Relaxed structures from a DFT study of Mn on Ga's site at the Ga core of the 90° Shockley partial in GaAs (F-43m)

They can include metastable forms and reference structures, such as a clean host or a free molecule. Learned potentials proposed many of the starting structures, and made any amorphous part.

The defect in the dipole's cell (As288Ga287Mn, charge +2, net moment 4 μB), relaxed in r2SCAN:
576
Lattice="19.6274 -19.6999 0.0151 21.968 19.6999 -0.0305 0 0 16.0337" pbc="T T T"
As 20.438 -16.818 0.013
As 15.682 -13.538 0.015
As 22.619 -13.518 0.011
Ga 17.999 -12.71 0.015
Ga 24.897 -12.656 0.008
As 10.983 -10.266 0.024
As 17.97 -10.251 0.011
As 24.878 -10.217 0.006
Ga 13.317 -9.431 0.008
Ga 20.287 -9.429 0.009
As 20.324 -6.972 0.006
As 27.203 -6.97 0.002
Ga 15.705 -6.153 0.004
Ga 29.51 -6.189 0.02
Ga 8.665 -6.072 0.014
Ga 22.64 -6.143 0.004
As 15.817 -3.696 0.002
As 22.759 -3.685 -0.001
As 29.568 -3.733 0.011
As 8.667 -3.574 0.004
Ga 3.839 -2.874 0.014
Ga 18.173 -2.879 0
Ga 25.079 -2.854 -0.007
As 18.47 -0.429 0.009
Ga 1.115 0.428 0.015
Ga 20.808 0.423 -0.007
Ga 7.858 0.629 0.048
As 35.449 2.821 0.005
As 21.109 2.87 -0.006
Ga 16.517 3.667 -0.009
Ga 23.45 3.712 -0.007
Ga 37.76 3.706 -0.009
As 16.648 6.122 0.001
As 30.597 6.1 0.031
As 23.572 6.168 -0.003
Ga 32.937 6.945 0.001
Ga 18.956 6.954 -0.004
Ga 25.908 6.984 0.002
As 12.137 9.421 -0.007
As 19.005 9.41 0.002
As 25.961 9.452 -0.001
Ga 14.434 10.21 0.028
Ga 21.308 10.249 -0.006
Ga 28.293 10.28 0.011
As 21.287 12.709 -0.009
As 28.3 12.761 -0.006
Ga 16.698 13.463 -0.008
Ga 23.593 13.536 -0.012
As 23.498 15.997 -0.021
Ga 18.864 16.796 -0.018
As 3.472 -0.418 0.058
Ga 30.58 3.615 0.084
As 14.412 12.648 0.07
Ga 31.882 -3.012 0.216
As 32.44 -0.623 0.726
As 34.736 -0.618 1.741
As 12.243 -3.618 1.939
As 28.787 -0.471 1.945
As 14.896 -0.397 1.935
Ga 24.303 0.431 1.93
As 16.991 -16.819 2.014
Ga 19.29 -15.979 2.019
As 19.171 -13.53 2.016
As 26.042 -13.458 2.012
Ga 14.471 -12.756 2.02
Ga 21.47 -12.701 2.016
As 14.469 -10.275 2.016
As 21.439 -10.25 2.011
As 28.305 -10.225 2
Ga 30.62 -9.492 2.005
Ga 9.817 -9.412 2.029
Ga 16.801 -9.441 2.018
Ga 23.738 -9.418 2.012
As 30.612 -7.068 2.009
As 16.843 -6.973 2.02
As 23.77 -6.969 2.006
As 9.839 -6.919 2.02
Ga 19.177 -6.155 2.012
Ga 26.074 -6.16 2.003
Ga 12.186 -6.095 1.98
As 5.074 -3.66 2.019
As 19.298 -3.695 2.012
As 26.166 -3.706 1.996
Ga 35.117 -3.037 2.009
Ga 21.634 -2.858 1.998
Ga 28.472 -2.927 2.012
Ga 7.424 -2.848 2.027
Ga 14.639 -2.85 1.988
As 21.94 -0.409 1.98
Ga 17.29 0.41 1.972
Ga 39.293 0.431 1.973
Ga 4.609 0.492 2.027
Mn 10.031 0.495 2
As 4.235 2.918 2.006
As 10.828 2.902 1.983
As 17.637 2.851 1.991
As 24.614 2.876 1.984
Ga 34.155 3.566 2.01
Ga 13.105 3.728 1.986
Ga 19.966 3.688 1.989
Ga 26.994 3.669 1.995
Ga 6.476 3.816 2.008
As 20.097 6.143 1.998
As 27.077 6.138 1.999
As 34.1 6.065 1.997
As 13.224 6.17 1.998
Ga 15.53 6.95 2.005
Ga 29.428 6.935 2.04
Ga 22.414 6.983 1.998
Ga 8.702 7.052 1.969
As 15.567 9.394 2.024
As 22.469 9.443 1.999
As 29.461 9.424 2.015
Ga 17.86 10.224 2.005
Ga 24.788 10.27 1.999
As 17.837 12.676 2.006
As 24.78 12.736 1.993
Ga 20.124 13.516 1.995
Ga 27.104 13.566 1.996
As 20.024 15.973 1.984
Ga 22.306 16.813 1.981
As 21.991 19.273 1.986
Ga 32.899 -6.297 2.116
As 7.104 -0.365 2.139
As 31.705 2.771 2.137
As 32.863 -3.867 2.241
Ga 31.033 0.397 2.451
As 11.523 -0.399 3.819
As 38.097 -0.432 3.916
Ga 27.636 0.407 3.898
Ga 35.706 0.413 3.88
Ga 9.836 3.912 3.94
As 20.447 -16.821 4.02
Ga 22.724 -15.97 4.038
As 15.678 -13.55 4.019
As 22.617 -13.526 4.023
Ga 17.998 -12.72 4.019
Ga 24.899 -12.688 4.03
As 10.981 -10.276 4.029
As 17.973 -10.263 4.016
As 24.863 -10.25 4.018
Ga 27.158 -9.453 4.009
Ga 13.308 -9.416 4.017
Ga 20.289 -9.437 4.015
As 20.329 -6.981 4.009
As 27.16 -7.025 4.009
As 13.334 -6.931 4.006
Ga 29.473 -6.324 4.013
Ga 8.671 -6.067 4.032
Ga 15.682 -6.121 4.019
Ga 22.641 -6.147 4.007
As 29.465 -3.911 4
As 36.253 -3.768 4.031
As 22.757 -3.693 3.998
As 8.689 -3.561 4.038
As 15.77 -3.649 4.024
Ga 3.829 -2.882 4.014
Ga 18.143 -2.855 4.007
Ga 25.071 -2.868 3.995
Ga 11.13 -2.831 3.997
As 3.514 -0.419 4.009
As 18.393 -0.404 4.008
As 25.333 -0.416 3.966
Ga 1.164 0.431 3.991
Ga 13.904 0.437 3.997
Ga 20.783 0.422 3.984
As 28.136 2.829 4.022
As 14.226 2.879 3.975
As 21.106 2.868 3.988
As 35.421 2.853 3.997
As 7.579 3.051 4.032
Ga 16.544 3.685 4
Ga 23.452 3.7 3.986
Ga 37.759 3.694 3.98
As 16.656 6.136 4.01
As 23.573 6.16 3.995
As 9.827 6.314 3.995
Ga 32.937 6.931 4.01
Ga 12.137 7.029 4
Ga 18.963 6.959 4.003
Ga 25.909 6.979 3.999
As 19.008 9.412 4.005
As 25.961 9.449 4
As 12.134 9.453 4.009
Ga 14.444 10.198 4.036
Ga 21.309 10.25 4.003
Ga 28.293 10.279 4.012
As 21.287 12.708 3.999
As 28.303 12.764 4.002
Ga 16.7 13.481 4.017
Ga 23.591 13.534 3.995
As 23.492 15.992 3.984
Ga 18.869 16.816 3.98
Ga 30.563 3.606 4.132
As 30.59 6.092 4.073
As 14.432 12.626 4.078
Ga 31.675 -3.038 4.244
Ga 8.112 0.674 4.151
As 31.153 -0.635 4.771
As 28.846 -0.616 5.759
Ga 10.668 0.624 5.779
As 34.79 -0.482 5.927
Ga 39.277 0.419 5.926
As 16.969 -16.829 6.017
Ga 19.276 -15.995 6.025
As 19.162 -13.542 6.025
As 26.039 -13.478 6.043
Ga 14.509 -12.717 6.025
Ga 21.463 -12.712 6.03
As 14.489 -10.252 6.015
As 21.432 -10.26 6.022
As 28.303 -10.218 6.022
Ga 30.615 -9.472 6.033
Ga 9.815 -9.423 6.036
Ga 16.817 -9.431 6.016
Ga 23.729 -9.427 6.021
As 16.858 -6.97 6.005
As 23.756 -6.981 6.015
As 30.611 -7.044 6.039
As 9.829 -6.932 6.039
Ga 26.06 -6.186 6.014
Ga 12.178 -6.104 6.03
Ga 19.188 -6.15 6.008
As 5.029 -3.692 6.023
As 19.31 -3.693 5.995
As 26.127 -3.743 6.009
As 12.234 -3.617 6.043
Ga 28.429 -3.02 5.985
Ga 21.642 -2.857 5.999
Ga 35.093 -2.945 6.018
Ga 7.346 -2.844 6.017
Ga 14.63 -2.795 6.048
As 6.925 -0.384 6.035
As 21.932 -0.408 5.979
Ga 4.583 0.446 6.016
Ga 17.256 0.419 6.038
Ga 24.266 0.442 5.977
As 4.235 2.891 6.022
As 17.66 2.86 6.003
As 24.592 2.884 5.998
As 10.905 3.023 5.957
Ga 19.985 3.688 5.996
Ga 26.956 3.695 5.996
Ga 34.235 3.683 6.039
Ga 13.229 3.756 6.005
As 20.106 6.147 6.005
As 34.153 6.144 6.013
As 13.248 6.193 6.001
As 27.062 6.154 6.011
Ga 15.555 6.971 6.022
Ga 22.422 6.977 6.001
Ga 29.41 6.959 6.049
Ga 8.69 7.057 6.01
As 15.577 9.41 6.04
As 22.468 9.436 6.005
As 29.451 9.436 6.025
Ga 17.874 10.225 6.011
Ga 24.785 10.256 6.005
As 17.852 12.671 6.009
As 24.765 12.72 6
Ga 20.132 13.531 6.001
Ga 27.083 13.541 6.002
As 20.031 15.99 5.988
Ga 22.316 16.825 5.988
As 22.017 19.285 5.961
Ga 32.908 -6.286 6.092
As 14.836 -0.332 6.138
Ga 6.478 3.788 6.064
As 32.878 -3.853 6.172
As 31.905 2.821 6.152
Ga 32.558 0.442 6.459
As 10.155 -0.446 7.871
As 25.478 -0.41 7.924
Ga 27.88 0.422 7.891
Ga 35.949 0.388 7.881
As 20.438 -16.826 8.029
Ga 22.717 -15.985 8.041
As 15.683 -13.543 8.031
As 22.621 -13.531 8.032
Ga 18.001 -12.715 8.03
Ga 24.896 -12.662 8.035
As 10.981 -10.269 8.044
As 17.973 -10.256 8.023
As 24.877 -10.22 8.026
Ga 13.317 -9.442 8.024
Ga 20.288 -9.429 8.024
Ga 27.175 -9.403 8.022
As 13.363 -6.97 8.007
As 20.327 -6.971 8.016
As 27.201 -6.963 8.023
Ga 15.707 -6.152 8.01
Ga 29.511 -6.189 8.036
Ga 8.601 -6.145 8.042
Ga 22.64 -6.138 8.016
As 36.247 -3.791 8.005
As 8.518 -3.682 8.048
As 15.832 -3.693 7.995
As 22.76 -3.679 8.007
As 29.568 -3.733 8.029
Ga 3.837 -2.865 8.037
Ga 10.845 -2.853 7.961
Ga 18.188 -2.869 8.003
Ga 25.079 -2.851 8.005
As 18.5 -0.422 7.975
As 38.255 -0.437 7.966
Ga 1.168 0.423 8.019
Ga 20.826 0.426 7.976
As 35.45 2.82 8.021
As 7.622 2.911 8.033
As 21.117 2.873 8.003
As 28.168 2.859 7.98
As 14.348 3.007 8.021
Ga 23.452 3.71 8.004
Ga 37.762 3.702 8.007
Ga 9.858 3.821 8.006
Ga 16.633 3.759 8.014
As 30.594 6.098 8.048
As 9.832 6.244 7.995
As 16.705 6.192 8.024
As 23.569 6.163 8.011
Ga 32.934 6.942 8.02
Ga 12.136 7.005 8.008
Ga 19.001 6.997 8.014
Ga 25.901 6.972 8.017
As 12.136 9.43 8.01
As 19.027 9.442 8.019
As 25.944 9.434 8.016
Ga 14.436 10.216 8.045
Ga 28.271 10.247 8.029
Ga 21.325 10.268 8.011
As 21.295 12.724 8.008
As 28.252 12.715 8.017
Ga 16.702 13.468 8.008
Ga 23.599 13.545 8.007
As 23.5 16.004 7.997
Ga 18.872 16.798 7.997
As 3.542 -0.404 8.062
Ga 7.884 0.447 8.124
Ga 30.577 3.614 8.101
As 14.414 12.653 8.086
Ga 31.883 -3.012 8.233
Ga 13.855 0.627 8.267
As 32.441 -0.623 8.744
Ga 11.658 0.639 9.421
As 34.739 -0.618 9.757
As 12.265 -3.597 9.902
Ga 24.308 0.434 9.94
As 16.99 -16.822 10.031
Ga 19.289 -15.985 10.036
As 19.171 -13.534 10.032
As 26.04 -13.491 10.022
Ga 14.472 -12.762 10.036
Ga 21.469 -12.705 10.032
As 14.473 -10.283 10.03
As 21.438 -10.251 10.026
As 28.301 -10.228 10.017
Ga 30.615 -9.49 10.023
Ga 16.805 -9.447 10.028
Ga 23.734 -9.411 10.026
As 30.611 -7.066 10.027
As 16.851 -6.98 10.022
As 23.766 -6.962 10.021
As 9.838 -6.913 10.039
Ga 19.182 -6.154 10.021
Ga 26.07 -6.152 10.022
Ga 12.19 -6.083 9.976
As 5.045 -3.674 10.049
As 19.311 -3.693 10.015
As 26.162 -3.699 10.014
Ga 35.119 -3.037 10.025
Ga 21.643 -2.852 10.009
Ga 28.47 -2.925 10.028
Ga 14.702 -2.826 9.983
As 28.779 -0.468 9.96
As 15.215 -0.411 10.011
As 21.951 -0.403 9.98
Ga 17.499 0.416 10.016
Ga 39.314 0.43 9.985
As 4.232 2.876 10.027
As 17.702 2.871 10.016
As 24.614 2.879 10.001
As 10.966 2.956 9.964
Ga 34.154 3.564 10.026
Ga 20.007 3.703 10.016
Ga 26.993 3.671 10.013
Ga 6.475 3.77 10.008
Ga 13.211 3.841 9.999
As 27.077 6.139 10.017
As 34.099 6.063 10.015
As 20.121 6.157 10.018
As 13.27 6.254 10.026
Ga 8.689 7.048 9.987
Ga 15.576 6.997 10.029
Ga 22.429 6.99 10.018
As 15.587 9.43 10.044
As 22.473 9.447 10.018
As 29.461 9.424 10.034
Ga 17.879 10.248 10.025
Ga 24.788 10.269 10.019
As 17.846 12.694 10.024
As 24.771 12.732 10.015
Ga 20.133 13.528 10.015
Ga 27.089 13.561 10.024
As 20.031 15.983 10.003
Ga 22.314 16.82 10.002
As 22.022 19.28 9.995
Ga 9.818 -9.408 10.051
Ga 32.899 -6.296 10.134
Ga 7.36 -2.802 10.091
Ga 4.668 0.435 10.098
Ga 29.428 6.935 10.059
As 31.702 2.771 10.154
As 32.864 -3.867 10.259
As 7.045 -0.343 10.257
Ga 31.028 0.397 10.466
As 11.794 -0.37 11.692
As 38.104 -0.43 11.926
Ga 27.631 0.409 11.918
Ga 35.711 0.413 11.893
As 20.44 -16.823 12.041
Ga 22.72 -15.981 12.04
As 15.678 -13.55 12.037
As 22.614 -13.532 12.037
Ga 17.998 -12.719 12.034
Ga 24.893 -12.685 12.024
As 10.984 -10.274 12.047
As 17.972 -10.261 12.032
As 24.859 -10.247 12.027
Ga 27.155 -9.451 12.023
Ga 13.312 -9.417 12.024
Ga 20.287 -9.434 12.029
As 20.326 -6.977 12.026
As 27.157 -7.022 12.025
As 13.344 -6.934 12.001
Ga 29.47 -6.323 12.031
Ga 15.697 -6.14 12.023
Ga 22.638 -6.142 12.025
Ga 8.687 -6.017 12.047
As 29.462 -3.91 12.017
As 36.253 -3.766 12.049
As 15.811 -3.678 12.013
As 22.753 -3.687 12.018
As 8.726 -3.501 12.05
Ga 3.818 -2.877 12.047
Ga 18.178 -2.862 12.019
Ga 25.068 -2.862 12.015
Ga 11.213 -2.764 11.95
As 25.325 -0.41 11.988
Ga 1.163 0.427 12.029
Ga 14.092 0.389 12
Ga 20.864 0.424 12.024
As 28.135 2.831 12.041
As 14.271 2.868 11.978
As 21.128 2.875 12.021
As 35.42 2.853 12.013
As 7.576 2.994 12.021
Ga 16.564 3.689 12.011
Ga 23.465 3.707 12.013
Ga 37.759 3.694 11.998
Ga 9.833 3.849 11.967
As 16.675 6.142 12.028
As 23.583 6.167 12.019
As 9.837 6.269 11.975
Ga 32.937 6.932 12.028
Ga 12.132 7.04 12.022
Ga 18.976 6.965 12.02
Ga 25.917 6.987 12.02
As 19.014 9.417 12.024
As 12.13 9.461 12.029
As 25.969 9.458 12.02
Ga 21.313 10.253 12.023
Ga 28.302 10.294 12.029
As 21.287 12.71 12.019
As 28.319 12.782 12.019
Ga 16.7 13.484 12.037
Ga 23.59 13.534 12.018
As 23.486 15.991 12.011
Ga 18.87 16.817 11.999
As 3.497 -0.417 12.063
As 18.521 -0.417 12.057
As 30.59 6.093 12.092
Ga 14.444 10.202 12.057
As 14.432 12.629 12.097
Ga 30.561 3.607 12.15
Ga 31.673 -3.038 12.261
Ga 8.16 0.621 12.325
As 31.15 -0.635 12.787
Ga 10.406 0.62 13.419
As 28.843 -0.616 13.776
As 34.79 -0.482 13.941
Ga 39.262 0.42 13.947
As 16.965 -16.827 14.037
Ga 19.272 -15.991 14.04
As 19.16 -13.538 14.043
As 26.035 -13.455 14.04
Ga 14.509 -12.712 14.041
Ga 21.462 -12.708 14.039
As 21.429 -10.256 14.037
As 14.487 -10.246 14.031
As 28.306 -10.23 14.027
Ga 16.817 -9.431 14.035
Ga 23.728 -9.427 14.033
As 16.856 -6.971 14.028
As 23.754 -6.98 14.031
As 9.849 -6.912 14.043
Ga 19.187 -6.152 14.03
Ga 26.058 -6.186 14.031
Ga 12.2 -6.098 14.021
As 5.052 -3.686 14.04
As 19.31 -3.696 14.026
As 26.124 -3.743 14.027
As 12.284 -3.622 14.006
Ga 28.426 -3.02 14.003
Ga 14.674 -2.851 14.03
Ga 21.644 -2.858 14.026
Ga 35.091 -2.945 14.035
As 21.951 -0.41 14.037
Ga 24.279 0.444 14.017
As 4.232 2.895 14.034
As 17.653 2.857 14.027
As 24.599 2.887 14.025
As 10.897 2.98 13.952
Ga 13.186 3.741 13.966
Ga 19.98 3.69 14.024
Ga 26.961 3.699 14.019
Ga 6.465 3.821 13.997
As 20.105 6.145 14.027
As 34.155 6.144 14.03
As 13.246 6.18 14.007
As 27.068 6.161 14.031
Ga 8.701 7.04 13.992
Ga 15.546 6.963 14.03
Ga 22.422 6.978 14.023
As 22.47 9.437 14.025
As 29.459 9.447 14.041
Ga 17.87 10.22 14.028
Ga 24.789 10.261 14.024
As 17.849 12.666 14.028
As 24.773 12.723 14.019
Ga 20.127 13.527 14.02
Ga 27.093 13.552 14.019
As 20.024 15.985 14.009
Ga 22.307 16.822 14.009
As 21.993 19.282 13.982
Ga 30.613 -9.47 14.052
Ga 9.82 -9.408 14.051
As 30.609 -7.043 14.058
Ga 32.907 -6.285 14.111
Ga 7.376 -2.828 14.055
As 6.868 -0.394 14.143
As 14.98 -0.406 14.099
Ga 4.54 0.445 14.093
Ga 17.351 0.413 14.056
Ga 34.236 3.683 14.056
Ga 29.414 6.967 14.068
As 15.575 9.402 14.057
As 32.876 -3.852 14.189
As 31.906 2.821 14.168
Ga 32.558 0.442 14.473
As 11.079 -0.247 15.769
Ga 27.886 0.421 15.913
Ga 35.942 0.388 15.899
Ga 22.717 -15.966 16.039
Ga 27.18 -9.413 16.03
As 13.358 -6.957 16.025
As 36.242 -3.795 16.023
Ga 11.053 -2.717 15.962
As 25.487 -0.413 15.954
As 38.243 -0.439 15.985
Ga 13.641 0.466 15.991
As 14.18 2.881 16.01
As 28.174 2.858 15.999
As 7.587 3.033 16.017
Ga 9.872 3.836 16
As 9.831 6.255 15.996
Ga 12.136 6.995 16.016
